Relaxed structures: Pa-3 SrN2O6(100) on F-43m BeS(100)

2 cells of SrN2O6(100) on 10 of BeS(100), with [01-1] along [02-1]; the film is strained by +0.1% and +0.1% in the plane and +0.5% along its normal. The learned potential PET-MAD placed the film on the substrate, for up to three pairs of terminations. DFT then relaxed up to 6 Å on each side of the interface, with the rest of the substrate held and the rest of the film rigid, and the same atoms of each slab alone.

The strained slab of Pa-3 SrN2O6(100) alone (40 N, 120 O and 20 Sr atoms), relaxed in r2SCAN+rVV10:
180
Lattice="-3.4399 10.3196 0 -10.3196 -3.4399 0 0 0 33.6" pbc="T T F"
O -6.656 -1.472 7.21
O -4.746 1.859 7.207
O -11.614 5.296 7.212
O -3.216 5.407 7.209
O -5.709 3.8 7.449
O -12.575 7.238 7.44
O -4.521 -1.091 7.455
O -11.407 2.353 7.45
N -5.702 -0.966 7.814
N -4.902 2.93 7.811
N -2.264 5.92 7.815
N -11.774 6.367 7.814
O -5.952 -0.286 8.874
O -4.204 3.147 8.866
O -11.074 6.579 8.871
O -2.512 6.602 8.874
Sr -8.458 -1.181 9.114
Sr -3.42 0.604 9.12
O -8.934 1.606 9.124
O -0.901 1.881 9.118
Sr -10.292 4.038 9.12
O -7.78 5.324 9.117
Sr -5.019 5.704 9.114
O -5.504 8.491 9.128
N -8.348 1.778 10.221
N -1.115 2.467 10.207
N -7.998 5.907 10.205
N -4.914 8.664 10.222
O -10.528 -0.293 10.742
O -7.09 6.584 10.743
O -7.767 0.823 10.782
O -2.229 2.369 10.764
O -8.347 2.909 10.759
O -9.111 5.808 10.765
O -4.337 7.708 10.784
O -4.915 9.795 10.764
O -9.121 -2.788 11.232
O -7.082 -2.047 11.206
O -4.31 -0.901 11.248
O -4.936 1.178 11.216
O -5.68 4.095 11.233
O -11.812 4.614 11.215
O -3.642 4.833 11.203
O -11.186 2.541 11.25
N -4.979 0.039 11.736
N -11.855 3.479 11.739
N -4.533 4.128 11.731
N -11.411 7.568 11.734
O -5.689 -0.158 12.745
O -2.245 6.721 12.75
O -4.272 3.461 12.759
O -11.152 6.902 12.76
Sr -6.787 2.289 12.928
Sr -1.63 4.01 12.928
Sr -8.51 7.45 12.928
Sr -3.347 9.169 12.928
O -9.357 1.112 13.109
O -1.066 1.327 13.086
O -7.946 4.767 13.086
O -5.918 7.992 13.109
N -9.033 0.468 14.142
N -1.744 1.091 14.119
N -8.623 4.531 14.119
N -5.593 7.347 14.142
O -7.875 0.587 14.624
O -2.478 1.993 14.605
O -9.358 5.433 14.605
O -4.435 7.467 14.624
O -9.865 -0.302 14.691
O -1.689 -0.039 14.674
O -8.569 3.401 14.674
O -6.425 6.577 14.691
O -6.419 -2.03 15.033
O -5.129 1.684 15.045
O -2.98 4.85 15.033
O -12.009 5.124 15.045
O -4.433 -1.134 15.098
O -11.313 2.306 15.098
O -5.91 3.718 15.11
O -12.789 7.157 15.11
N -5.591 -1.255 15.581
N -5.177 2.817 15.594
N -2.151 5.624 15.581
N -12.057 6.256 15.594
O -5.919 -0.616 16.615
O -4.5 3.048 16.627
O -2.479 6.264 16.615
O -11.379 6.488 16.627
Sr -8.512 -1.15 16.789
Sr -3.35 0.571 16.792
Sr -10.229 4.011 16.792
Sr -5.072 5.73 16.789
O -9.078 1.536 16.958
O -0.787 1.756 16.969
O -7.667 5.196 16.969
O -5.638 8.416 16.958
N -8.405 1.763 17.993
N -1.108 2.399 18.003
N -7.988 5.839 18.003
N -4.965 8.643 17.993
O -7.672 0.86 18.473
O -2.266 2.281 18.487
O -8.452 2.895 18.539
O -9.146 5.721 18.487
O -4.232 7.739 18.473
O -5.013 9.775 18.539
O -10.594 -0.274 18.552
O -7.154 6.606 18.552
O -7.153 -1.997 18.887
O -5.005 1.175 18.91
O -11.885 4.615 18.91
O -3.713 4.883 18.887
O -9.145 -2.888 18.956
O -4.227 -0.859 18.975
O -11.107 2.581 18.975
O -5.705 3.992 18.956
N -4.545 4.112 19.435
N -11.425 7.552 19.435
N -4.951 0.046 19.462
N -11.831 3.486 19.462
O -5.631 -0.184 20.492
O -12.511 3.256 20.492
O -4.222 3.47 20.469
O -11.102 6.91 20.469
Sr -6.787 2.289 20.653
Sr -1.63 4.01 20.654
Sr -8.51 7.45 20.654
Sr -3.347 9.169 20.653
O -9.357 1.112 20.835
O -1.066 1.327 20.811
O -7.946 4.767 20.811
O -5.918 7.992 20.835
N -1.755 1.109 21.833
N -8.635 4.549 21.833
N -9.076 0.445 21.853
N -5.636 7.325 21.853
O -1.766 -0.033 22.347
O -7.918 0.473 22.317
O -2.427 2.031 22.343
O -8.646 3.407 22.347
O -9.307 5.471 22.343
O -4.478 7.353 22.317
O -9.955 -0.257 22.398
O -6.515 6.623 22.398
O -5.244 1.669 22.849
O -5.793 3.758 22.819
O -12.124 5.109 22.849
O -12.673 7.198 22.819
O -6.493 -2.002 22.87
O -4.479 -1.224 22.856
O -11.359 2.216 22.856
O -3.053 4.878 22.87
N -5.587 -1.334 23.415
N -5.234 2.799 23.387
N -2.148 5.546 23.415
N -12.114 6.239 23.387
Sr -8.562 -1.117 24.484
O -5.802 -0.771 24.514
Sr -3.29 0.531 24.482
O -4.668 2.959 24.496
Sr -10.17 3.971 24.482
Sr -5.122 5.763 24.484
O -2.362 6.109 24.514
O -11.548 6.399 24.496
O -9.317 1.445 24.716
O -0.775 1.402 24.736
O -7.655 4.842 24.736
O -5.877 8.325 24.716
N -8.684 1.641 25.817
N -1.009 2.09 25.791
N -7.889 5.53 25.791
N -5.244 8.521 25.817
O -7.882 0.781 26.198
O -2.183 2.235 26.16
O -9.062 5.675 26.16
O -4.442 7.661 26.198
O -10.37 -0.849 26.39
O -8.905 2.685 26.44
O -6.93 6.031 26.39
O -5.465 9.565 26.44
